Relaxed structures from a DFT study of F on O's site in amorphous In-Ga oxide (In:Ga = 1:1)

They can include metastable forms and reference structures, such as a clean host or a free molecule. Learned potentials proposed many of the starting structures, and made any amorphous part.

A periodic cell (FGa36In36O107, charge +1), relaxed in r2SCAN:
180
Lattice="13.1439 0 0 0 13.1439 0 0 0 13.1439" pbc="T T T"
In 10.422 7.413 0.178
O 5.693 7.569 0.172
O 3.766 12.829 0.178
Ga 4.506 3.205 0.328
O 0.077 4.025 0.292
Ga 12.751 9.971 0.394
In 2.713 10.758 0.431
O 12.763 0.922 0.527
Ga 7.996 0.353 0.638
O 9.407 5.525 0.598
In 7.41 6.425 0.639
O 12.126 6.36 0.802
In 8.054 10.156 0.818
O 11.417 11.442 0.932
Ga 8.237 3.142 1.058
F 6.876 4.397 1.061
O 8.698 8.169 1.065
In 11.296 4.209 1.163
O 0.909 11.222 1.316
In 0.94 2.439 1.39
O 3.32 7.655 1.362
O 7.351 1.697 1.747
O 7.98 12.05 1.804
Ga 12.021 12.976 1.84
In 3.769 0.619 2.024
O 4.621 2.576 1.997
O 9.778 3.086 1.963
In 5.229 8.57 1.964
O 12.454 9.015 1.983
O 4.197 10.612 2.11
O 10.382 0.44 2.594
O 1.877 0.949 2.611
O 6.756 6.886 2.63
O 6.883 9.667 2.64
O 12.312 2.708 2.732
O 1.846 3.769 2.788
In 12.24 7.207 2.882
In 6.197 11.6 3.111
O 5.399 0.314 3.193
O 4.133 5.439 3.224
O 9.606 10.018 3.176
In 0.242 10.468 3.162
Ga 6.098 2.131 3.301
O 11.492 5.221 3.251
In 2.704 7.08 3.277
In 8.42 8.187 3.278
Ga 10.617 2.139 3.456
O 12.762 12.44 3.464
O 6.77 3.909 3.596
Ga 5.958 5.544 3.638
O 1.993 9.288 3.622
In 9.434 12.04 3.599
O 0.811 6.412 3.72
Ga 3.343 3.87 3.82
In 0.179 4.314 3.92
O 4.403 8.373 3.945
Ga 3.583 10.283 3.852
O 10.381 7.44 3.957
In 1.256 0.234 4.458
O 4.532 2.67 4.545
O 9.723 3.491 4.638
Ga 10.168 5.51 4.566
O 2.672 11.793 4.631
O 8.334 5.688 4.777
O 12.664 9.381 4.835
O 7.569 12.016 4.812
O 7.31 1.842 4.87
O 5.131 10.795 4.866
In 10.569 9.417 4.982
Ga 7.89 3.697 5.112
O 10.883 1.277 5.181
O 8.283 8.654 5.342
O 5.73 6.143 5.372
O 10.477 11.521 5.368
O 2.426 4.381 5.454
O 12.845 3.247 5.593
In 1.397 9.021 5.611
O 2.785 7.305 5.655
Ga 4.641 7.598 5.676
Ga 7.03 0.371 5.877
In 6.916 10.185 5.888
O 2.242 1.426 5.958
Ga 11.454 12.912 6.033
Ga 4.073 1.8 6.067
O 0.169 12.853 6.204
O 5.181 0.34 6.255
O 10.772 5.263 6.296
In 7.505 6.788 6.331
In 10.937 3.013 6.458
In 3.834 11.792 6.462
Ga 2.478 5.789 6.673
O 5.916 8.407 6.72
In 1.293 3.2 6.855
O 7.278 4.263 6.94
O 2.736 10.022 6.881
O 10.733 8.85 7.009
O 0.825 8.261 7.422
O 9.202 2.297 7.539
O 7.782 13.087 7.54
O 4.05 5.902 7.59
Ga 1.052 0.276 7.736
O 4.094 2.623 7.744
O 1.097 5.167 7.701
O 5.429 11.193 7.712
O 11.027 0.088 7.837
O 7.801 10.04 7.796
Ga 12.286 8.558 7.922
Ga 9.219 8.957 8.033
In 5.348 4.339 8.056
O 8.693 7.127 8.053
O 2.897 12.993 8.152
In 10.533 5.589 8.268
O 0.654 1.971 8.386
Ga 2.387 8.911 8.373
Ga 9.336 0.577 8.497
Ga 8.2 3.486 8.49
O 11.539 3.707 8.469
Ga 6.442 12.424 8.647
In 5.889 9.395 8.707
O 12.03 6.901 8.87
O 4.1 8.413 8.85
O 0.442 12.271 9.024
Ga 3.967 1.192 9.119
O 5.788 0.836 9.339
O 12.017 9.698 9.323
In 11.615 11.784 9.347
Ga 0.553 5.921 9.378
O 5.995 6.106 9.371
O 6.669 3.381 9.543
O 9.021 4.847 9.494
Ga 4.046 6.628 9.458
O 2.064 7.027 9.463
Ga 12.645 2.823 9.617
O 9.534 12.025 9.595
O 9.28 9.087 9.891
O 1.809 9.776 9.862
O 8.964 1.585 10.107
O 3.904 4.802 10.096
In 7.867 7.036 10.083
O 6.743 11.319 10.131
In 2.171 11.751 10.065
O 0.542 4.253 10.333
O 2.911 1.997 10.414
Ga 8.503 10.738 10.418
O 6.551 8.635 10.543
In 11.392 8.232 10.657
O 3.922 12.761 10.667
O 11.945 1.529 10.776
In 6.953 1.701 10.967
In 5.758 4.668 11.12
In 2.429 3.894 11.242
O 13.13 6.881 11.226
O 9.912 6.845 11.261
In 1.86 8.173 11.266
O 3.915 7.481 11.449
O 11.873 12.006 11.45
Ga 10.093 1.908 11.624
In 9.323 4.778 11.652
O 1.457 12.956 11.708
O 7.417 5.777 11.757
Ga 12.883 0.355 11.906
Ga 3.011 0.833 11.922
O 5.378 2.709 11.94
Ga 5.305 8.824 11.936
O 3.929 10.195 11.936
In 5.401 11.826 11.916
O 10.864 3.533 12.136
O 9.015 10.832 12.22
O 8.32 2.87 12.344
O 6.831 0.133 12.375
O 2.098 5.724 12.482
O 11.399 9.098 12.53
Ga 10.442 11.903 12.583
Ga 0.269 5.716 12.708
O 1.218 9.416 12.72
O 9.685 0.474 12.834
O 2.712 2.474 13.014
O 4.648 4.968 13
O 6.251 10.192 12.972
Ga 3.733 6.532 13.1

A periodic cell (FGa36In36O107, charge +1), relaxed in HSE06:
180
Lattice="13.1439 0 0 0 13.1439 0 0 0 13.1439" pbc="T T T"
In 10.418 7.413 0.164
O 5.723 7.603 0.183
O 3.74 12.826 0.178
Ga 4.504 3.217 0.314
O 0.058 4.028 0.315
Ga 12.769 9.95 0.405
In 2.729 10.737 0.439
O 12.783 0.917 0.54
Ga 7.977 0.339 0.631
O 9.41 5.548 0.584
In 7.414 6.436 0.641
O 12.119 6.366 0.797
In 8.029 10.154 0.784
O 11.45 11.445 0.912
Ga 8.246 3.124 1.049
F 6.924 4.411 1.089
O 8.709 8.185 1.06
In 11.28 4.218 1.153
O 0.938 11.179 1.326
In 0.934 2.448 1.406
O 3.337 7.612 1.381
O 7.366 1.688 1.747
O 7.986 12.033 1.793
Ga 12.037 12.965 1.846
In 3.769 0.638 2.002
O 4.642 2.563 1.967
O 9.786 3.084 1.955
In 5.23 8.541 1.985
O 12.461 9.008 1.998
O 4.197 10.572 2.108
O 10.408 0.425 2.619
O 1.894 0.969 2.623
O 6.769 6.885 2.637
O 6.88 9.668 2.61
O 12.311 2.72 2.734
O 1.838 3.77 2.811
In 12.226 7.2 2.874
O 5.402 0.294 3.145
In 6.201 11.59 3.107
O 11.471 5.231 3.249
O 9.62 10.022 3.203
In 0.256 10.451 3.167
Ga 6.088 2.12 3.296
O 4.127 5.439 3.269
In 2.699 7.071 3.286
In 8.435 8.217 3.26
O 12.807 12.424 3.447
Ga 10.624 2.141 3.456
O 6.736 3.902 3.625
O 1.998 9.283 3.65
In 9.43 12.034 3.595
Ga 5.962 5.55 3.652
O 0.803 6.414 3.697
Ga 3.33 3.873 3.849
In 0.155 4.325 3.896
O 4.392 8.362 3.947
Ga 3.587 10.279 3.852
O 10.379 7.449 3.963
In 1.281 0.218 4.453
O 4.494 2.627 4.52
O 9.707 3.485 4.636
Ga 10.152 5.511 4.57
O 2.692 11.791 4.641
O 8.323 5.676 4.792
O 7.566 12.01 4.805
O 7.293 1.829 4.863
O 12.675 9.399 4.852
O 5.142 10.782 4.856
In 10.588 9.429 4.987
Ga 7.875 3.687 5.118
O 10.914 1.303 5.186
O 8.263 8.658 5.316
O 10.49 11.536 5.348
O 5.744 6.162 5.382
O 2.447 4.364 5.491
O 12.819 3.328 5.594
In 1.398 9.011 5.624
O 2.788 7.295 5.679
Ga 4.641 7.603 5.673
Ga 7.013 0.362 5.87
In 6.916 10.181 5.879
O 2.221 1.435 5.969
Ga 11.455 12.924 6.03
Ga 4.056 1.794 6.068
O 5.163 0.328 6.237
O 0.169 12.873 6.186
O 10.723 5.264 6.309
In 7.516 6.827 6.305
In 10.921 3.03 6.45
In 3.841 11.779 6.465
Ga 2.498 5.775 6.694
O 5.906 8.421 6.711
In 1.252 3.214 6.843
O 7.264 4.213 6.942
O 2.744 10.014 6.874
O 10.72 8.865 7.015
O 0.814 8.294 7.438
O 7.767 13.103 7.537
O 9.226 2.298 7.563
O 4.062 5.868 7.614
Ga 1.055 0.29 7.714
O 4.138 2.605 7.743
O 1.11 5.171 7.715
O 5.42 11.196 7.725
O 11.017 0.066 7.831
O 7.787 10.036 7.776
Ga 12.271 8.561 7.93
O 8.662 7.137 8.049
Ga 9.203 8.96 8.041
In 5.369 4.324 8.061
O 2.894 12.999 8.146
In 10.544 5.582 8.277
O 0.652 1.98 8.374
Ga 2.395 8.917 8.373
Ga 9.335 0.57 8.497
Ga 8.204 3.483 8.489
O 11.555 3.716 8.454
Ga 6.447 12.419 8.649
In 5.879 9.395 8.693
O 4.101 8.398 8.844
O 12.027 6.901 8.874
O 0.432 12.268 8.986
Ga 3.973 1.192 9.113
O 11.999 9.693 9.335
In 11.613 11.782 9.342
O 5.781 0.814 9.366
Ga 0.564 5.926 9.389
O 5.992 6.084 9.387
O 6.68 3.379 9.548
O 9.034 4.845 9.488
Ga 4.05 6.617 9.458
O 2.067 7.039 9.467
Ga 12.647 2.831 9.61
O 9.536 12.01 9.575
O 9.255 9.086 9.891
O 1.841 9.799 9.858
In 2.144 11.78 10.044
O 8.955 1.562 10.118
O 3.902 4.812 10.132
In 7.848 7.042 10.075
O 6.753 11.319 10.127
O 0.551 4.251 10.33
O 2.934 1.996 10.417
Ga 8.508 10.744 10.422
O 6.518 8.618 10.517
In 11.406 8.221 10.664
O 3.898 12.743 10.672
O 11.943 1.567 10.789
In 6.949 1.703 10.969
In 5.765 4.674 11.124
In 2.428 3.88 11.232
O 0.008 6.875 11.228
In 1.874 8.201 11.25
O 9.921 6.851 11.253
O 11.852 12.05 11.43
O 3.899 7.483 11.475
Ga 10.075 1.917 11.628
In 9.315 4.794 11.649
O 1.434 12.989 11.669
O 7.422 5.79 11.755
Ga 12.869 0.382 11.908
Ga 2.999 0.826 11.919
O 5.396 2.733 11.939
Ga 5.306 8.825 11.94
In 5.39 11.829 11.891
O 3.936 10.188 11.96
O 10.834 3.544 12.145
O 9.034 10.835 12.219
O 8.317 2.875 12.339
O 6.807 0.139 12.374
O 2.099 5.67 12.507
O 11.422 9.076 12.532
Ga 10.448 11.914 12.588
Ga 0.272 5.712 12.716
O 1.227 9.403 12.718
O 9.673 0.476 12.839
O 6.271 10.218 12.912
O 2.715 2.478 13.006
O 4.682 4.985 13.022
Ga 3.709 6.511 13.098

A periodic cell (FGa36In36O107, charge -1), relaxed in r2SCAN:
180
Lattice="13.1439 0 0 0 13.1439 0 0 0 13.1439" pbc="T T T"
Ga 3.78 6.462 0.003
O 3.339 12.793 0.076
In 10.398 7.419 0.169
O 5.674 7.481 0.209
Ga 4.491 2.996 0.413
O 0.099 4.048 0.355
Ga 12.692 9.973 0.424
O 12.84 0.898 0.509
In 2.639 10.731 0.463
O 9.428 5.545 0.597
In 7.424 6.394 0.678
Ga 7.296 0.197 0.784
O 12.116 6.38 0.785
In 8.065 10.193 0.818
O 11.373 11.452 0.914
Ga 8.243 3.01 1.015
In 11.287 4.179 1.138
F 6.931 4.361 1.095
O 8.683 8.179 1.077
O 5.655 12.511 1.126
O 0.82 11.205 1.315
In 1.021 2.394 1.372
O 3.328 7.584 1.395
In 4.052 0.76 1.761
O 7.208 1.731 1.823
O 8.158 12.059 1.818
Ga 12.034 12.969 1.805
O 9.758 3.068 1.96
In 5.22 8.561 1.974
O 12.385 9.041 2.046
O 4.066 10.456 2.099
O 2.111 0.961 2.549
O 10.453 0.455 2.626
O 6.852 9.712 2.633
O 12.334 2.705 2.705
O 6.775 6.876 2.67
O 1.873 3.751 2.817
In 12.233 7.186 2.842
In 6.097 11.703 3.043
O 11.463 5.218 3.216
O 9.625 10.014 3.199
In 0.237 10.486 3.195
O 4.151 5.468 3.251
In 2.682 7.114 3.321
In 8.415 8.235 3.27
O 12.831 12.493 3.429
O 5.293 0.486 3.477
Ga 6.211 2.112 3.536
Ga 10.644 2.143 3.45
In 9.435 12.054 3.562
O 6.816 3.911 3.661
Ga 5.977 5.541 3.685
O 0.796 6.376 3.68
O 1.95 9.226 3.659
Ga 3.291 3.982 3.921
In 0.151 4.303 3.868
Ga 3.563 10.222 3.856
O 10.401 7.455 3.976
O 4.413 8.356 3.994
In 1.378 0.259 4.347
O 4.57 2.804 4.494
O 9.756 3.528 4.637
Ga 10.183 5.544 4.569
O 2.558 11.642 4.715
O 8.351 5.706 4.832
O 5.097 10.842 4.822
O 7.543 12.032 4.781
O 12.689 9.534 4.949
O 7.394 1.868 5.007
In 10.592 9.447 4.984
O 10.91 1.325 5.182
Ga 7.953 3.749 5.199
O 8.255 8.663 5.323
O 10.49 11.566 5.337
O 5.736 6.122 5.424
O 2.443 4.469 5.523
O 12.885 3.301 5.593
O 2.753 7.359 5.698
Ga 4.62 7.561 5.738
In 1.437 9.204 5.699
O 2.313 1.499 5.842
In 6.879 10.199 5.847
Ga 7.046 0.335 5.908
Ga 4.128 1.838 5.991
Ga 11.502 12.943 5.981
O 0.215 12.966 6.102
O 5.198 0.375 6.29
O 10.813 5.3 6.291
In 7.508 6.847 6.347
In 10.979 3.047 6.448
In 3.842 11.814 6.457
O 5.901 8.421 6.731
In 1.344 3.207 6.842
Ga 2.433 5.873 6.756
O 7.323 4.267 6.991
O 10.731 8.855 7
O 2.758 10.072 7.041
O 0.84 8.275 7.436
O 9.234 2.308 7.482
O 4.05 5.96 7.606
O 5.473 11.203 7.642
O 7.814 13.069 7.551
Ga 1.036 0.263 7.69
O 4.129 2.67 7.673
O 7.814 10.037 7.736
O 11.062 0.075 7.802
O 1.084 5.167 7.753
Ga 12.29 8.563 7.91
In 5.38 4.378 8.049
Ga 9.229 8.985 8.047
O 8.714 7.144 8.064
O 2.897 13.04 8.093
O 0.664 1.961 8.346
In 10.52 5.604 8.26
Ga 9.375 0.59 8.458
O 11.552 3.732 8.46
Ga 2.383 8.876 8.473
Ga 8.246 3.421 8.552
In 5.921 9.438 8.733
Ga 6.463 12.4 8.657
O 0.455 12.098 8.813
O 12.015 6.916 8.86
O 4.129 8.436 8.907
Ga 4.004 1.215 9.045
O 5.804 0.831 9.281
O 12.017 9.697 9.312
In 11.626 11.784 9.341
Ga 0.536 5.941 9.427
O 6.015 6.071 9.354
O 6.666 3.377 9.548
O 9.03 4.847 9.505
Ga 4.099 6.647 9.503
O 2.072 7.039 9.489
Ga 12.678 2.844 9.586
O 9.54 12.088 9.607
O 9.309 9.152 9.886
O 8.973 1.713 10.001
O 1.808 9.739 9.967
In 2.168 11.732 9.973
O 3.925 4.813 10.101
In 7.856 6.982 10.078
O 6.735 11.226 10.068
O 2.997 2.038 10.331
O 0.561 4.248 10.343
Ga 8.508 10.789 10.445
O 6.553 8.55 10.522
In 11.36 8.253 10.645
O 3.92 12.701 10.64
O 11.929 1.555 10.694
In 6.974 1.688 10.922
In 5.74 4.589 11.175
O 13.083 6.849 11.205
O 9.864 6.864 11.244
In 2.458 3.909 11.253
In 1.888 8.109 11.362
O 11.887 11.97 11.431
O 1.324 13.098 11.359
O 3.968 7.411 11.464
Ga 10.133 1.937 11.557
In 9.303 4.784 11.668
Ga 2.891 0.827 11.799
O 7.379 5.747 11.783
Ga 12.803 0.38 11.877
Ga 5.337 8.77 11.942
O 5.401 2.632 11.961
O 3.937 10.109 12.04
O 6.993 0.02 12.132
O 10.882 3.579 12.111
In 5.284 11.828 12.139
O 9.058 10.83 12.218
O 8.31 2.891 12.311
O 2.075 5.835 12.45
O 11.396 9.068 12.534
Ga 10.409 12.006 12.568
O 9.893 0.586 12.741
Ga 0.255 5.712 12.712
O 1.177 9.328 12.807
O 2.558 2.484 12.875
O 6.341 10.092 12.87
O 4.536 4.802 13.027

A periodic cell (FGa36In36O107, charge -1), relaxed in HSE06:
180
Lattice="13.1439 0 0 0 13.1439 0 0 0 13.1439" pbc="T T T"
O 3.323 12.8 0.094
In 10.387 7.42 0.153
O 5.696 7.521 0.216
Ga 4.484 3.004 0.409
O 0.08 4.058 0.365
Ga 12.709 9.954 0.431
O 12.866 0.893 0.518
In 2.649 10.727 0.469
O 9.421 5.566 0.586
In 7.42 6.405 0.679
Ga 7.249 0.189 0.806
O 12.103 6.388 0.782
In 8.045 10.201 0.783
O 11.413 11.454 0.891
Ga 8.246 2.994 1.011
In 11.272 4.185 1.127
F 6.974 4.371 1.128
O 8.688 8.196 1.067
O 5.629 12.479 1.134
O 0.845 11.16 1.333
In 1.02 2.409 1.375
O 3.34 7.543 1.412
In 4.043 0.77 1.766
O 7.199 1.732 1.822
O 8.147 12.052 1.813
Ga 12.051 12.962 1.805
O 9.764 3.061 1.95
In 5.209 8.537 1.993
O 12.398 9.031 2.053
O 4.056 10.419 2.101
O 10.474 0.439 2.644
O 2.114 0.995 2.568
O 6.844 9.711 2.59
O 12.329 2.721 2.698
O 6.782 6.877 2.675
O 1.862 3.766 2.828
In 12.212 7.183 2.838
In 6.092 11.688 3.045
O 11.444 5.228 3.215
In 8.42 8.266 3.246
O 9.635 10.02 3.216
In 0.24 10.471 3.202
O 4.144 5.469 3.299
In 2.674 7.101 3.323
Ga 10.652 2.143 3.444
O 12.867 12.478 3.413
O 5.305 0.474 3.452
Ga 6.199 2.106 3.544
In 9.428 12.049 3.553
O 6.782 3.908 3.695
Ga 5.978 5.55 3.7
O 0.783 6.388 3.665
O 1.951 9.226 3.69
In 0.132 4.318 3.839
Ga 3.283 3.972 3.933
Ga 3.558 10.225 3.86
O 10.389 7.461 3.976
O 4.394 8.347 3.993
In 1.393 0.251 4.345
O 4.538 2.765 4.485
O 9.739 3.525 4.632
Ga 10.164 5.546 4.572
O 2.598 11.671 4.707
O 5.109 10.821 4.812
O 7.541 12.025 4.779
O 8.338 5.695 4.855
O 7.385 1.856 5.004
In 10.6 9.456 4.988
O 12.69 9.528 4.951
O 10.938 1.346 5.18
Ga 7.939 3.742 5.211
O 8.234 8.675 5.291
O 10.504 11.577 5.31
O 5.75 6.146 5.435
O 2.461 4.443 5.548
O 12.854 3.37 5.578
O 2.766 7.336 5.725
Ga 4.625 7.577 5.725
In 1.424 9.151 5.703
In 6.88 10.204 5.847
Ga 7.03 0.328 5.901
O 2.289 1.502 5.866
Ga 4.108 1.833 6.005
Ga 11.503 12.952 5.974
O 0.216 12.975 6.089
O 5.181 0.362 6.27
O 10.769 5.303 6.301
In 7.517 6.892 6.321
In 10.96 3.063 6.433
In 3.847 11.8 6.458
O 5.898 8.435 6.721
In 1.291 3.223 6.82
Ga 2.469 5.842 6.774
O 7.313 4.209 7.002
O 10.721 8.866 7.004
O 2.761 10.051 7.002
O 9.259 2.304 7.501
O 0.83 8.294 7.457
O 7.801 13.083 7.548
O 4.064 5.909 7.641
O 5.471 11.202 7.643
Ga 1.051 0.276 7.667
O 4.175 2.65 7.684
O 7.808 10.025 7.718
O 11.053 0.049 7.79
O 1.094 5.174 7.756
Ga 12.276 8.562 7.918
In 5.408 4.356 8.061
O 8.684 7.15 8.064
Ga 9.22 8.983 8.057
O 2.904 13.038 8.094
O 0.664 1.971 8.326
In 10.526 5.594 8.268
O 11.564 3.737 8.437
Ga 9.376 0.581 8.456
Ga 2.401 8.885 8.461
Ga 8.252 3.405 8.562
In 5.921 9.439 8.724
Ga 6.467 12.398 8.655
O 0.456 12.121 8.8
O 12.005 6.915 8.864
O 4.139 8.416 8.888
Ga 4.01 1.217 9.046
O 5.797 0.808 9.313
O 12.013 9.694 9.319
In 11.634 11.783 9.33
Ga 0.545 5.949 9.428
O 6.008 6.036 9.382
O 9.039 4.841 9.501
Ga 4.1 6.633 9.509
O 2.074 7.05 9.492
Ga 12.683 2.851 9.568
O 6.678 3.368 9.564
O 9.552 12.085 9.593
O 9.314 9.164 9.884
O 8.967 1.702 10.006
O 1.858 9.765 9.952
O 6.757 11.217 10.044
In 2.148 11.762 9.97
In 7.835 6.964 10.071
O 3.915 4.821 10.152
O 3.009 2.029 10.34
O 0.566 4.249 10.328
Ga 8.521 10.799 10.446
O 6.529 8.524 10.493
In 11.357 8.253 10.648
O 11.94 1.592 10.7
O 3.901 12.684 10.665
In 6.972 1.689 10.934
In 2.441 3.894 11.242
In 5.737 4.589 11.188
O 9.856 6.872 11.234
O 13.098 6.85 11.203
In 1.897 8.136 11.34
O 11.894 11.996 11.405
O 1.315 13.118 11.355
Ga 10.136 1.949 11.548
O 3.953 7.421 11.482
In 9.289 4.794 11.67
Ga 2.885 0.824 11.809
O 7.376 5.749 11.787
Ga 12.795 0.403 11.877
Ga 5.345 8.774 11.942
O 5.412 2.65 11.97
O 10.86 3.598 12.112
O 3.949 10.105 12.079
In 5.27 11.832 12.14
O 6.965 0.037 12.154
O 9.081 10.845 12.215
O 8.314 2.89 12.312
O 2.072 5.796 12.461
O 11.411 9.049 12.535
Ga 10.434 12.011 12.559
O 9.953 0.596 12.727
Ga 0.254 5.721 12.719
O 1.185 9.333 12.786
O 6.384 10.125 12.775
O 2.551 2.498 12.87
O 4.576 4.82 13.065
Ga 3.756 6.447 13.138

A periodic cell (Ga36In36O108), relaxed in r2SCAN:
180
Lattice="13.1439 0 0 0 13.1439 0 0 0 13.1439" pbc="T T T"
Ga 3.83 6.459 0.003
O 4.92 4.964 0.052
In 10.409 7.417 0.216
O 5.693 7.559 0.213
O 3.188 12.842 0.202
Ga 4.52 3.175 0.32
O 0.112 4.023 0.321
Ga 12.653 10.01 0.432
O 12.864 0.934 0.543
In 2.601 10.768 0.476
Ga 8.878 2.191 0.742
O 9.392 5.572 0.656
In 7.4 6.404 0.686
Ga 7.092 0.126 0.81
O 12.15 6.367 0.799
In 8.073 10.185 0.807
O 11.335 11.508 0.934
O 8.673 8.187 1.069
O 5.53 12.397 1.129
In 11.341 4.247 1.178
O 0.755 11.245 1.345
In 1.045 2.442 1.424
O 3.307 7.58 1.377
O 7.381 1.683 1.69
O 8.121 12.049 1.804
Ga 12.128 12.952 1.841
O 9.893 3.026 1.94
In 3.918 0.478 1.992
O 4.681 2.491 1.96
In 5.174 8.589 1.968
O 12.38 9.043 2.029
O 3.999 10.454 2.11
O 10.49 0.462 2.599
O 6.761 6.862 2.638
O 6.839 9.689 2.609
O 2.038 1.006 2.657
O 12.431 2.716 2.782
O 1.892 3.838 2.793
In 12.237 7.216 2.89
In 6.155 11.662 3.088
O 11.507 5.228 3.24
O 9.61 10.015 3.197
In 0.217 10.464 3.223
Ga 6.103 2.197 3.315
O 4.141 5.478 3.259
In 2.69 7.089 3.308
In 8.405 8.227 3.264
O 5.384 0.428 3.513
Ga 10.734 2.143 3.465
O 6.824 3.962 3.482
In 9.459 12.061 3.537
O 12.812 12.463 3.502
Ga 5.955 5.553 3.683
O 1.944 9.245 3.677
O 0.796 6.435 3.754
Ga 3.345 3.927 3.871
In 0.21 4.342 3.935
Ga 3.551 10.238 3.884
O 10.38 7.447 3.968
O 4.396 8.357 3.981
In 1.325 0.27 4.433
O 4.624 2.858 4.613
O 9.775 3.533 4.602
Ga 10.18 5.538 4.562
O 2.629 11.736 4.673
O 8.339 5.701 4.784
O 5.116 10.81 4.835
O 7.575 12.032 4.787
O 7.337 1.914 4.877
O 12.649 9.42 4.915
In 10.547 9.435 5.01
Ga 7.935 3.735 5.057
O 10.931 1.325 5.189
O 8.275 8.661 5.327
O 10.497 11.559 5.324
O 5.739 6.138 5.419
O 2.413 4.457 5.475
O 12.875 3.319 5.633
O 2.783 7.344 5.721
Ga 4.645 7.597 5.717
In 1.392 9.071 5.682
Ga 7.01 0.395 5.813
O 2.309 1.484 5.913
In 6.909 10.21 5.867
Ga 4.13 1.847 6.033
Ga 11.489 12.934 5.997
O 0.202 12.938 6.165
O 5.189 0.378 6.323
O 10.767 5.314 6.306
In 7.533 6.812 6.346
In 10.958 3.068 6.445
In 3.839 11.815 6.455
Ga 2.471 5.834 6.736
O 5.933 8.418 6.729
In 1.353 3.216 6.851
O 7.325 4.306 6.937
O 2.744 10.049 6.949
O 10.743 8.906 7.052
O 9.221 2.332 7.466
O 0.827 8.283 7.482
O 7.771 13.122 7.492
O 4.057 5.916 7.634
O 5.456 11.198 7.647
Ga 1.029 0.28 7.734
O 4.112 2.68 7.721
O 11.045 0.09 7.803
O 1.111 5.181 7.763
O 7.823 10.059 7.754
In 5.411 4.375 8.008
Ga 12.291 8.607 7.973
O 8.729 7.16 8.071
Ga 9.232 9.004 8.088
O 2.891 13.03 8.16
In 10.539 5.629 8.287
Ga 9.34 0.589 8.397
O 0.695 1.989 8.374
Ga 2.419 8.904 8.427
Ga 8.246 3.489 8.49
O 11.535 3.745 8.467
Ga 6.454 12.424 8.615
In 5.931 9.437 8.721
O 12.038 6.936 8.924
O 4.146 8.428 8.885
O 0.415 12.154 8.888
Ga 3.993 1.249 9.068
O 5.775 0.817 9.326
Ga 0.584 5.983 9.432
O 6.034 6.058 9.37
O 12.019 9.724 9.39
In 11.584 11.813 9.372
O 6.689 3.366 9.514
O 9.03 4.865 9.52
Ga 4.097 6.639 9.501
O 2.104 7.073 9.5
O 9.498 12.068 9.547
Ga 12.705 2.896 9.562
O 9.279 9.147 9.935
O 1.861 9.796 9.911
O 8.998 1.654 9.979
In 2.16 11.789 9.993
In 7.893 7.008 10.09
O 6.717 11.252 10.057
O 3.934 4.829 10.172
O 0.565 4.289 10.346
O 2.971 2.021 10.384
O 6.538 8.539 10.503
Ga 8.493 10.809 10.459
O 11.976 1.609 10.688
In 11.398 8.242 10.7
O 3.907 12.711 10.749
In 6.994 1.702 10.916
In 5.798 4.622 11.122
In 2.438 3.883 11.23
O 0.07 6.893 11.273
O 9.903 6.858 11.28
In 1.949 8.235 11.338
Ga 10.213 2.009 11.382
O 1.329 13.139 11.397
O 3.955 7.418 11.476
O 11.753 12.143 11.466
In 9.294 4.797 11.73
O 7.398 5.775 11.814
Ga 12.823 0.438 11.908
Ga 2.915 0.834 11.881
O 5.402 2.68 11.936
Ga 5.344 8.775 11.933
In 5.331 11.773 12.033
O 6.95 0.037 12.139
O 10.888 3.603 12.112
O 3.923 10.091 12.072
O 9.031 10.974 12.235
O 8.306 2.913 12.259
O 2.194 5.636 12.556
O 11.357 9.093 12.566
Ga 0.346 5.712 12.743
Ga 10.339 12.152 12.665
O 9.858 0.82 12.821
O 1.14 9.443 12.751
O 6.402 10.109 12.78
O 2.729 2.537 12.976
